Relaxed structures: amorphous SiO2/HfO2 with an oxide layer of 75% Tb and 25% Te

Each slab has the added oxide between SiO2 below and HfO2 above. Learned potentials melted, quenched and relaxed it. DFT then relaxed only its middle, for up to 12 steps.

A slab (Hf24O109Si24Tb6Te2), relaxed in r2SCAN:
165
Lattice="10.5 0 0 0 10.5 0 0 0 29" pbc="T T F"
O 0.84 8.941 5.001
O 9.098 7.178 5.244
O 5.346 7.885 5.321
O 3.725 9.862 5.265
O 8.989 4.465 5.506
O 6.382 10.398 5.455
O 1.665 0.791 5.568
O 8.192 1.866 5.661
O 2.261 3.598 5.733
O 4.191 5.452 5.697
O 6.791 5.821 5.721
Si 2.143 9.735 5.706
Si 9.937 8.491 5.78
Si 5.168 9.394 5.888
O 8.937 9.77 5.87
Si 8.383 5.905 5.99
Si 5.375 6.476 6.119
Si 7.77 0.373 6.169
Si 1.586 2.216 6.33
Si 9.028 3.075 6.358
O 0.037 2.566 6.536
Si 2.922 4.879 6.524
O 1.899 6.135 6.763
O 2.336 8.826 7.067
O 10.449 7.977 7.235
Si 1.474 7.513 7.543
O 5.347 9.317 7.517
O 8.534 5.994 7.616
O 2.355 1.893 7.717
O 5.153 6.781 7.716
O 7.542 0.557 7.765
O 8.458 3.424 7.856
O 3.437 4.273 7.955
Si 5.214 8.133 8.632
Si 8.52 4.809 8.726
Si 2.932 2.97 8.77
O 1.705 7.253 9.11
O 6.83 8.562 9.108
Si 7.593 10.018 9.081
O 9.2 9.845 9.323
O 9.978 4.856 9.377
O 1.275 0.231 9.649
O 1.796 3.7 9.672
O 3.584 1.924 9.817
O 7.412 4.808 9.922
O 4.407 8.061 9.968
Si 10.447 10.022 10.319
O 6.996 0.31 10.371
Si 0.586 4.404 10.43
Si 2.519 0.872 10.505
Si 1.364 7.32 10.7
O 0.272 8.522 10.882
O 3.421 10.171 10.992
O 0.921 5.82 11.181
O 7.822 2.615 11.37
Si 7.371 4.186 11.444
Si 3.889 8.652 11.421
O 10.054 0.574 11.499
O 0.029 3.297 11.461
O 2.62 7.665 11.624
Si 7.071 1.203 11.694
O 1.921 1.578 11.867
O 5.571 1.606 12.207
Si 0.31 1.857 12.219
O 5.903 4.191 12.153
O 8.373 5.063 12.376
O 4.75 8.972 12.688
O 7.783 0.48 12.982
Si 5.564 2.972 13.216
Tb 3.733 0.431 13.437
Te 8.433 9.157 13.398
O 10.334 2.038 13.711
Te 9.825 5.084 13.654
O 1.923 9.797 13.677
O 4.182 2.825 13.989
O 9.483 6.83 14.208
O 6.769 2.742 14.277
O 7.008 8.703 14.374
O 9.462 9.983 14.773
Tb 8.586 1.941 15.141
O 9.181 4.309 15.225
O 4.626 0.371 15.323
Hf 0.952 9.618 15.28
O 1.136 7.773 15.972
Tb 5.118 2.371 16.149
Tb 5.692 9.182 16.127
O 5.917 4.544 16.234
O 1.753 0.513 16.32
O 7.13 0.71 16.381
O 4.673 7.122 16.405
Tb 9.729 6.694 16.524
O 7.232 7.033 16.566
Si 5.88 6.071 16.704
Tb 2.639 7.492 17.683
O 3.898 9.514 17.811
O 3.533 2.399 17.94
O 9.257 8.431 17.851
O 8.655 2.409 17.98
O 0.775 5.572 18.009
O 0.965 2.291 18.25
O 3.46 5.483 18.17
Hf 2.236 0.527 18.289
O 6.121 2.378 18.255
O 8.658 5.692 18.289
O 1.279 9.253 18.303
O 6.508 9.268 18.274
Hf 7.394 0.709 18.385
O 6.088 5.834 18.387
Hf 2.203 3.983 18.58
Hf 7.519 4.019 18.683
Hf 7.569 7.49 18.713
O 9.053 0.32 19.43
Hf 10.317 9.075 19.625
Hf 4.821 9.298 19.647
Hf 10.092 2.143 19.669
O 3.741 7.594 19.682
O 3.687 0.533 19.838
Hf 4.739 2.258 19.804
Hf 10.172 5.752 19.799
Hf 4.6 5.792 19.87
O 9.007 3.905 20.002
O 0.933 0.516 20.126
O 6.192 0.577 20.101
O 3.646 3.938 20.069
O 0.957 7.369 20.145
O 8.992 7.47 20.123
O 0.976 4.038 20.18
O 6.178 4.01 20.186
O 6.156 7.545 20.206
O 2.626 2.234 21.805
O 7.875 2.245 21.796
O 2.628 5.74 21.803
O 7.878 5.731 21.796
O 2.624 9.236 21.804
O 7.873 9.233 21.795
O 0.101 2.239 21.99
O 5.349 2.239 21.991
O 0.104 5.739 21.995
O 5.351 5.737 21.989
O 0.098 9.238 21.99
O 5.347 9.239 21.991
Hf 1.218 0.488 22.286
Hf 6.464 0.488 22.279
Hf 1.221 3.988 22.287
Hf 6.472 3.988 22.282
Hf 1.22 7.489 22.288
Hf 6.467 7.488 22.278
Hf 3.886 2.236 23.386
Hf 9.133 2.237 23.38
Hf 3.888 5.736 23.384
Hf 9.133 5.735 23.382
Hf 3.883 9.236 23.387
Hf 9.131 9.236 23.379
O 7.841 0.489 23.744
O 7.842 7.485 23.748
O 2.592 0.486 23.758
O 5.034 0.488 23.811
O 10.281 0.487 23.808
O 2.597 3.989 23.756
O 5.039 3.987 23.809
O 7.844 3.99 23.757
O 10.286 3.986 23.81
O 2.595 7.489 23.76
O 5.037 7.486 23.808
O 10.283 7.489 23.812

A slab (Hf24O109Si24Tb6Te2), relaxed in r2SCAN:
165
Lattice="10.5 0 0 0 10.5 0 0 0 30" pbc="T T F"
O 9.739 0.756 5.467
O 1.187 9.284 5.597
O 9.006 8.667 5.795
O 8.738 3.546 5.894
O 8.251 6.157 5.878
Si 10.173 9.781 6.053
O 3.973 8.956 6.196
O 6.047 0.08 6.312
O 2.245 6.961 6.254
Si 9.345 2.083 6.378
O 5.645 2.652 6.403
O 3.972 4.904 6.403
O 6.487 8.022 6.465
Si 2.411 8.58 6.468
Si 8.047 7.609 6.592
Si 8.325 4.835 6.815
O 3.032 2.526 6.921
Si 5.438 9.182 6.871
O 0.265 2.458 7.043
Si 4.377 3.445 7.035
Si 6.451 1.424 7.115
O 8.058 1.578 7.238
Si 2.793 5.747 7.182
Si 1.647 2.975 7.676
O 1.712 4.614 7.654
O 6.914 4.845 7.662
O 10.213 9.863 7.674
O 9.506 5.06 7.928
O 2.159 9.079 8.004
O 8.411 7.379 8.201
O 3.34 6.514 8.494
O 5.422 9.258 8.514
O 5.941 1.275 8.648
O 4.755 3.789 8.595
O 0.404 7.352 8.597
Si 0.667 8.96 8.618
Si 9.608 6.411 8.826
Si 6.05 4.673 9.043
O 1.731 2.239 9.105
Si 5.665 10.465 9.565
O 5.55 6.041 9.726
Si 4.024 6.536 9.955
O 7.015 3.904 10.095
O 0.565 9.486 10.126
O 9.25 5.997 10.318
O 6.912 10.042 10.492
O 4.51 0.436 10.609
Si 1.455 2.392 10.673
O 3.983 7.887 10.843
O 1.121 3.93 10.938
O 3.245 5.44 10.885
O 0.258 1.423 11.121
Si 0.122 10.344 11.413
O 5.091 2.955 11.506
Si 6.752 3.232 11.537
O 7.532 1.823 11.645
O 2.694 1.971 11.621
Si 4.235 1.572 11.721
Si 1.897 5.126 11.717
Si 7.615 0.206 11.787
O 0.761 6.282 11.821
O 9.095 10.113 11.825
Si 9.619 5.924 11.899
Si 4.048 7.824 12.505
O 9.567 4.509 12.702
O 1.024 9.881 12.675
O 6.829 4.198 12.805
O 8.726 6.882 12.796
O 4.992 6.624 12.955
O 2.557 7.55 13.101
O 4.538 9.231 13.071
O 2.413 4.578 13.16
O 6.938 10.295 13.2
O 4.654 1.217 13.254
Tb 4.704 4.63 13.395
Te 0.868 8.282 13.778
Si 5.4 10.355 13.828
Tb 0.519 4.082 14.344
Tb 8.092 5.419 14.37
O 1.802 9.132 15.098
O 9.02 3.462 15.236
O 10.302 5.877 15.25
O 5.856 4.836 15.263
O 5.619 10.227 15.378
O 9.502 8.399 15.468
O 6.574 7.383 15.735
O 1.09 2.594 15.884
Tb 7.69 9.474 15.943
O 3.777 6.33 16.544
Te 5.681 6.049 16.717
O 8.976 0.79 16.782
Hf 9.637 2.67 16.863
Hf 9.911 7.059 16.906
Tb 2.8 8.539 16.926
O 3.266 0.233 17.309
O 8.475 5.669 17.274
Hf 2.385 1.962 17.358
O 1.36 6.74 17.391
O 3.642 3.537 17.711
O 8.522 8.638 17.874
O 0.578 1.48 18.164
O 0.897 3.983 18.192
O 0.78 9.087 18.195
Hf 2.52 5.296 18.264
O 8.259 3.187 18.352
O 4.53 8.366 18.353
Hf 9.725 10.482 18.568
O 7.726 0.138 19.201
Hf 8.276 5.269 19.222
O 4.493 5.432 19.169
O 9.794 6.7 19.359
Tb 4.234 10.494 19.362
O 5.612 1.724 19.498
O 2.773 1.815 19.462
O 6.864 6.736 19.551
Hf 4.441 3.387 19.721
O 2.5 6.734 19.758
Hf 7.758 8.547 19.788
Hf 7.637 2.095 19.925
Hf 0.76 2.805 19.874
Hf 0.893 7.947 19.86
Hf 4.524 7.306 19.96
O 9.65 1.467 20.098
O 6.435 3.977 20.308
O 2.532 4.127 20.324
O 9.698 9.219 20.337
O 9.638 4.132 20.379
O 5.922 9.141 20.391
O 2.726 9.179 20.371
O 0.873 2.788 21.976
O 4.398 2.789 21.979
O 7.886 2.786 21.982
O 0.888 8.039 21.974
O 4.407 8.04 21.972
O 7.897 8.037 21.977
O 0.888 0.066 22.167
O 4.393 0.068 22.165
O 7.891 0.068 22.174
O 0.89 5.314 22.174
O 4.395 5.315 22.175
O 7.891 5.317 22.18
Hf 2.64 4.208 22.459
Hf 6.143 4.202 22.468
Hf 9.637 4.202 22.465
Hf 2.642 9.457 22.452
Hf 6.144 9.453 22.456
Hf 9.639 9.452 22.458
Hf 0.885 1.539 23.559
Hf 4.39 1.538 23.56
Hf 7.888 1.539 23.567
Hf 0.894 6.791 23.56
Hf 4.398 6.793 23.559
Hf 7.896 6.793 23.567
O 2.632 2.838 23.926
O 6.137 2.836 23.945
O 9.631 2.836 23.943
O 2.648 8.091 23.923
O 6.148 8.089 23.935
O 9.644 8.088 23.937
O 2.638 0.398 23.977
O 6.135 0.393 23.983
O 9.64 0.393 23.985
O 6.143 5.647 23.991
O 9.646 5.646 23.989
O 2.644 5.651 23.983

A slab (Hf24O109Si24Tb6Te2), relaxed in r2SCAN:
165
Lattice="10.5 0 0 0 10.5 0 0 0 29" pbc="T T F"
O 0.157 7.94 5.12
O 8.508 2.124 5.153
O 2.84 7.321 5.203
O 8 7.351 5.164
O 0.565 1.267 5.307
O 2.162 9.77 5.317
O 5.884 2.443 5.392
O 5.411 6.386 5.368
O 3.276 1.653 5.524
O 7.429 4.682 5.521
O 9.048 9.944 5.519
Si 1.643 8.293 5.7
Si 9.534 1 5.786
Si 7.337 3.072 5.826
Si 6.974 6.236 5.839
Si 9.2 8.319 5.77
Si 1.981 0.748 5.933
Si 3.934 6.487 6.062
Si 4.66 1.943 6.342
O 3.195 5.057 6.287
O 4.979 0.571 7.158
O 1.437 8.235 7.297
O 9.583 1.3 7.389
O 7.467 2.858 7.434
O 4.41 3.12 7.431
O 7.012 6.582 7.441
O 9.196 7.953 7.373
O 4.149 7.168 7.504
O 1.915 0.639 7.578
Si 3.121 4.091 7.575
O 1.792 3.168 7.707
O 7.395 0.229 8.004
Si 8.22 1.629 8.192
Si 5.835 0.018 8.411
Si 8.152 7.243 8.401
Si 1.863 1.843 8.67
O 5.385 9.037 8.729
O 3.286 4.94 8.947
O 8.798 5.852 8.921
Si 1.34 7.915 8.887
Si 4.33 7.864 8.911
O 0.746 6.449 9.425
O 2.839 8.207 9.453
O 3.223 1.872 9.633
O 5.621 0.918 9.732
O 8.446 2.097 9.682
O 7.883 8.186 9.654
O 0.429 8.972 9.729
O 0.733 1.685 9.817
O 4.957 6.814 9.933
Si 9.9 5.738 10.07
Si 4.105 5.469 10.239
O 9.915 4.202 10.561
O 5.262 4.447 10.62
Si 4.372 1.344 10.681
Si 8.86 2.99 10.954
Si 8.2 7.894 11.219
O 9.236 6.592 11.341
Si 0.412 9.095 11.343
O 3.021 5.844 11.377
O 3.857 0.057 11.509
Si 0.739 1.585 11.467
O 7.499 3.474 11.642
O 5.049 2.296 11.838
O 9.305 9.057 11.767
O 0.967 0 11.87
O 9.682 1.95 11.9
Si 5.902 3.702 11.899
O 1.202 7.862 12.076
O 6.883 8.007 12.062
O 1.724 2.505 12.278
Si 2.445 6.795 12.561
O 3.614 7.775 13.112
O 5.758 4.553 13.241
Hf 3.814 9.762 13.29
O 1.707 5.832 13.585
Tb 7.847 9.761 13.598
O 9.806 4.568 13.952
Tb 10.066 6.757 13.972
O 5.592 9.645 14.009
Tb 1.344 3.648 14.089
Tb 6.146 6.802 14.085
O 8.194 7.781 14.221
O 2.837 0.275 14.65
O 3.253 3.008 15.121
O 0.487 8.336 15.184
O 7.739 0.003 15.497
Tb 5.477 3.846 15.478
O 4.618 5.909 15.483
O 7.378 5.465 15.598
O 7.469 2.807 15.697
Hf 8.961 4.037 15.689
O 0.129 2.701 15.796
O 5.062 1.3 15.868
O 6.186 7.937 16.056
Te 3.199 1.442 16.167
Hf 6.038 9.973 16.221
O 9.809 6.209 16.285
O 2.255 6.92 16.615
Te 0.555 7.634 16.924
Hf 7.693 6.917 17.096
Hf 4.255 6.997 17.106
O 4.4 9.089 17.41
O 8.743 8.6 17.488
O 5.513 3.567 17.645
O 1.963 3.248 17.726
O 9.127 3.651 17.716
Hf 0.269 2.18 17.858
Tb 7.292 2.237 17.926
O 1.245 0.431 17.965
O 6.447 0.2 18.056
O 5.923 6.38 18.12
O 9.117 1.009 18.591
O 3.603 5.724 18.612
O 8.27 6.262 18.842
O 0.514 5.743 19.013
Hf 2.111 4.51 19.234
Hf 8.925 9.626 19.192
Hf 5.376 4.68 19.262
Hf 5.222 9.709 19.34
O 3.777 0.555 19.436
Hf 9.306 4.794 19.412
Hf 2.163 9.912 19.421
O 0.302 3.195 19.769
O 7.223 3.598 19.757
O 3.605 8.49 19.804
O 7.147 8.87 19.848
O 0.248 8.955 19.784
O 3.812 3.534 19.905
O 1.985 4.629 21.464
O 5.482 4.635 21.461
O 8.983 4.63 21.459
O 1.986 9.877 21.463
O 5.483 9.884 21.459
O 8.98 9.88 21.46
O 1.983 2.1 21.655
O 5.482 2.107 21.654
O 8.984 2.103 21.655
O 1.983 7.35 21.657
O 5.483 7.357 21.66
O 8.983 7.353 21.65
Hf 0.234 3.217 21.945
Hf 3.732 3.22 21.945
Hf 7.233 3.221 21.942
Hf 0.233 8.466 21.942
Hf 3.731 8.469 21.947
Hf 7.234 8.471 21.943
Hf 1.982 0.63 23.047
Hf 5.482 0.634 23.044
Hf 8.981 0.632 23.045
Hf 1.982 5.88 23.049
Hf 5.482 5.884 23.048
Hf 8.982 5.883 23.042
O 0.233 4.587 23.416
O 3.734 4.588 23.42
O 7.233 4.589 23.416
O 0.231 9.836 23.414
O 3.734 9.838 23.42
O 7.233 9.839 23.418
O 0.232 1.778 23.474
O 3.732 1.78 23.471
O 7.231 1.781 23.469
O 0.23 7.029 23.471
O 3.73 7.03 23.475
O 7.236 7.031 23.47

A slab (Hf24O109Si24Tb6Te2), relaxed in r2SCAN:
165
Lattice="10.5 0 0 0 10.5 0 0 0 30" pbc="T T F"
O 2.934 7.616 5.311
O 2.021 5.082 5.465
O 2.283 10.496 5.679
O 10.009 3.853 5.83
O 4.697 5.555 5.869
Si 3.159 6.142 5.995
O 1.854 2.555 6.085
O 7.084 4.106 6.086
Si 2.674 8.983 6.193
Si 1.091 3.98 6.263
O 6.705 0.15 6.444
O 9.384 10.019 6.64
Si 2.622 1.268 6.663
O 4.266 1.364 6.651
Si 8.585 3.684 6.676
Si 6.032 5.204 6.759
O 4.204 9.258 6.771
Si 5.177 0.056 7.05
O 8.49 2.088 7.02
O 6.965 6.523 7.013
O 1.292 8.655 7.025
Si 8.154 0.487 7.171
O 9.471 7.399 7.243
Si 10.236 8.835 7.436
O 2.877 6.383 7.582
O 1.141 4.42 7.829
O 8.774 4.814 7.857
Si 8.352 6.4 7.875
O 2.164 1.002 8.223
O 5.543 4.683 8.233
Si 2.068 5.465 8.646
O 5.476 10.496 8.613
O 8.065 0.122 8.749
O 10.206 9.215 9.016
O 5.458 2.519 9.171
O 7.761 6.968 9.276
Si 4.886 3.985 9.52
O 3.305 4.512 9.516
Si 2.362 0.818 9.839
Si 9.065 10.025 9.808
Si 5.366 1.054 9.857
O 1.366 6.129 9.882
O 3.823 1.177 10.371
O 2.164 9.788 10.388
O 9.911 3.627 10.473
O 1.331 1.849 10.554
O 9.486 0.791 10.695
Si 8.086 7.382 10.78
O 8.396 8.992 10.862
O 6.438 0.81 10.997
Si 10.34 2.154 11.074
O 5.4 4.237 11.077
O 9.381 6.465 11.094
Si 9.455 4.867 11.477
O 7.911 4.545 11.789
Tb 2.149 5.563 11.846
O 6.907 7.26 11.867
Si 2.562 9.291 11.899
O 2.355 7.723 12.196
O 4.034 9.772 12.345
Si 6.446 4.163 12.358
O 9.935 2.149 12.62
O 0.091 4.931 12.622
Tb 7.661 0.869 12.729
O 1.374 9.995 12.869
Te 10.397 8.759 12.955
O 2.38 3.726 13.151
O 6.719 2.856 13.28
O 5.904 5.374 13.326
Si 6.379 6.919 13.37
O 5.209 7.929 13.797
Si 4.799 9.546 13.783
O 9.217 9.86 13.92
O 6.106 10.445 13.947
Tb 0.101 3.348 14.294
O 3.073 5.898 14.366
O 7.651 7.089 14.416
O 0.488 7.752 14.366
Si 2.947 4.269 14.55
O 8.815 4.584 14.923
O 3.586 9.657 14.883
O 4.279 3.461 15.067
O 9.187 1.811 15.288
Hf 2.394 7.6 15.251
Tb 7.396 2.9 15.656
O 1.777 3.984 15.662
Te 8.241 6.065 15.937
O 6.541 5.285 16.248
Tb 9.5 10.296 16.206
O 1.179 9.444 16.406
O 1.283 6.684 16.531
Si 4.199 2.843 16.584
O 3.095 1.693 16.731
O 3.603 8.072 16.819
Hf 3.067 10.194 16.878
O 5.69 2.299 16.998
O 9.201 8.274 17.387
O 7.636 0.15 17.511
O 4.059 4.133 17.57
O 8.059 3.715 17.671
Tb 1.899 4.853 17.78
Hf 0.722 8.043 18.084
O 4.687 10.231 18.067
Hf 6.074 4.626 18.244
O 0.461 3.276 18.648
Hf 6.058 1.029 18.83
O 0.007 5.968 18.767
O 2.394 6.791 18.822
Hf 4.129 8.114 18.842
O 2.327 9.444 18.75
O 10.272 10.016 18.843
O 5.215 6.323 18.92
Hf 8.375 9.361 18.981
O 7.648 5.769 19.117
Hf 9.243 4.403 19.186
O 6.042 3.058 19.542
O 6.099 8.691 19.584
O 7.609 0.43 20.026
O 2.55 4.488 20.188
O 0.646 8.081 20.236
Hf 1.303 2.828 20.452
Hf 1.358 6.234 20.533
Hf 6.606 6.888 20.47
Hf 1.126 10.094 20.496
O 2.518 1.194 20.597
O 5.22 0.85 20.734
O 3.702 7.838 20.767
O 8.21 8.435 20.8
O 10.446 1.251 20.912
O 8.306 3.801 20.877
O 0.119 4.591 20.959
Hf 6.518 3.163 21.619
O 5.572 5.198 21.585
Hf 6.541 9.968 21.6
O 8.004 6.319 21.994
O 5.987 7.876 22.221
O 2.46 9.684 22.22
O 2.096 3.04 22.345
O 10.471 9.659 22.343
O 7.345 1.536 22.366
O 2.314 6.3 22.36
Hf 3.672 1.048 22.482
Hf 9.277 0.905 22.634
O 4.72 2.866 22.635
Hf 9.311 4.728 22.6
O 10.357 6.518 22.598
Hf 3.614 4.661 22.659
Hf 3.903 8.085 22.669
O 9.966 2.824 22.839
O 4.899 10.009 22.907
Hf 8.973 8.028 23.005
O 7.97 9.821 23.003
O 7.402 4.241 23.379
Hf 6.528 6.105 23.458
O 4.533 6.251 23.72
Hf 1.279 9.758 23.933
Hf 1.103 2.873 24.039
O 2.491 1.09 24.145
Hf 1.217 6.411 24.058
O 10.487 0.908 24.327
O 2.572 8.136 24.299
O 2.483 4.515 24.368
O 0.007 4.699 24.38
O 7.803 7.231 24.41
O 0.045 8.168 24.483

A slab (Hf24O109Si24Tb6Te2), relaxed in r2SCAN:
165
Lattice="10.5 0 0 0 10.5 0 0 0 30" pbc="T T F"
O 0.076 7.246 5.443
O 2.615 6.814 5.619
O 3.907 4.44 6.023
O 7.717 6.801 5.972
O 5.443 2.107 6.109
O 1.752 9.341 6.085
O 6.523 4.466 6.16
Si 1.427 7.761 6.194
O 3.986 0.092 6.269
O 5.176 6.732 6.261
Si 9.23 7.217 6.372
Si 3.738 6.014 6.451
O 6.92 10.473 6.455
Si 5.208 3.607 6.586
O 9.103 8.836 6.558
Si 6.545 5.991 6.728
Si 5.449 0.635 6.789
Si 2.524 10.424 7.016
O 1.488 1.186 7.242
Si 8.323 10.082 7.225
O 9.348 0.839 7.427
O 9.539 5.99 7.416
O 10.342 3.313 7.456
O 1.266 7.563 7.811
Si 0.108 1.765 7.937
O 3.376 6.123 8.036
O 5.057 3.62 8.203
Si 10.142 4.735 8.237
O 5.37 0.556 8.408
O 6.45 5.825 8.379
O 2.964 9.984 8.535
O 7.96 9.428 8.652
O 1.083 5.178 8.847
Si 2.001 6.512 8.807
Si 5.653 4.68 9.266
Si 4.172 0.146 9.414
O 9.084 4.348 9.361
O 0.253 1.814 9.535
O 3.803 1.557 10.164
O 2.167 7.164 10.245
Si 8.228 9.39 10.235
O 6.739 3.978 10.252
O 4.563 5.211 10.348
O 9.61 10.224 10.541
Si 8.29 3.814 10.619
O 4.432 9.593 10.646
Si 9.992 1.254 10.837
O 8.358 2.052 10.766
O 7.045 10.317 10.957
O 8.204 8.089 11.117
Si 4.204 1.917 11.7
Si 7.236 1.186 11.793
O 5.827 1.92 11.886
Si 4.267 4.962 11.939
Si 2.029 7.121 11.852
O 8.951 4.252 11.96
O 3.772 3.41 12.127
O 0.091 1.653 12.208
Si 3.925 9.59 12.205
O 0.48 6.872 12.28
O 3.051 5.953 12.378
O 2.654 8.574 12.361
O 3.581 0.666 12.574
O 5.598 5.266 12.824
Tb 7.734 8.958 13.14
O 7.966 0.822 13.155
O 8.019 6.396 13.211
O 5.129 9.142 13.243
Si 9.713 6.674 13.382
Tb 9.694 3.084 13.647
Si 6.889 5.346 13.831
O 1.427 3.242 14.017
O 9.544 8.143 14.051
O 7.551 3.905 14.228
O 10.242 5.439 14.285
Si 5.172 9.037 14.973
O 6.763 8.638 15.17
Te 1.988 2.107 15.316
O 6.405 5.812 15.323
Te 1.784 7.792 15.288
O 4.187 7.805 15.393
O 0.323 1.193 15.518
O 4.909 10.469 15.626
O 2.252 5.996 15.926
O 9.511 3.393 16.04
O 2.083 9.339 16.242
Hf 7.443 4.055 16.345
Hf 0.194 5.195 16.316
O 5.399 3.592 16.401
O 1.693 3.451 16.636
Tb 4.423 5.749 16.626
O 8.711 5.694 16.621
O 0.291 7.397 16.583
Tb 7.996 7.69 16.853
O 7.589 1.967 17.043
Tb 5.29 1.528 17.114
Hf 9.586 1.588 17.102
O 6.179 6.91 17.91
O 6.84 9.501 18.245
O 10.283 10.401 18.179
O 3.423 2.07 18.345
O 0.417 4.995 18.312
O 3.44 7.404 18.261
Tb 1.579 8.843 18.329
O 7.123 4.432 18.417
O 3.68 9.989 18.44
O 3.454 4.832 18.53
O 0.059 2.415 18.563
Hf 1.937 3.413 18.786
Hf 5.057 8.525 18.767
O 8.652 6.946 19.323
O 5.827 1.612 19.462
Hf 6.867 6.038 19.771
Hf 7.211 0.025 19.931
Hf 3.467 0.785 19.933
O 8.499 1.653 19.855
Hf 7.101 3.131 19.894
Hf 10.288 5.908 19.939
Hf 3.183 6.173 19.932
O 1.364 7.171 19.851
Hf 0.022 0.84 19.998
O 5.138 7.094 20.23
O 1.806 1.972 20.282
O 1.751 9.994 20.311
O 5.63 4.424 20.496
O 8.66 4.537 20.488
O 1.746 4.664 20.478
O 5.296 9.778 20.46
O 8.95 9.773 20.517
O 7.046 0.549 22.096
O 0.05 0.554 22.099
O 3.54 0.554 22.098
O 0.053 5.801 22.08
O 3.536 5.802 22.081
O 7.046 5.796 22.078
O 0.048 3.272 22.291
O 3.548 3.273 22.292
O 7.047 3.267 22.282
O 0.051 8.526 22.281
O 3.546 8.527 22.282
O 7.048 8.522 22.275
Hf 1.797 4.389 22.57
Hf 5.298 4.384 22.565
Hf 8.798 4.383 22.565
Hf 1.798 9.645 22.579
Hf 5.298 9.64 22.574
Hf 8.799 9.639 22.574
Hf 0.048 1.802 23.686
Hf 3.547 1.803 23.685
Hf 7.048 1.8 23.682
Hf 0.05 7.049 23.666
Hf 7.048 7.048 23.661
Hf 3.546 7.051 23.667
O 1.796 5.757 24.045
O 5.296 5.755 24.032
O 8.799 5.752 24.033
O 1.797 0.507 24.061
O 5.298 0.504 24.051
O 8.797 0.502 24.054
O 5.301 2.949 24.104
O 8.794 2.947 24.103
O 1.798 2.952 24.104
O 1.798 8.199 24.098
O 5.3 8.195 24.093
O 8.796 8.193 24.091
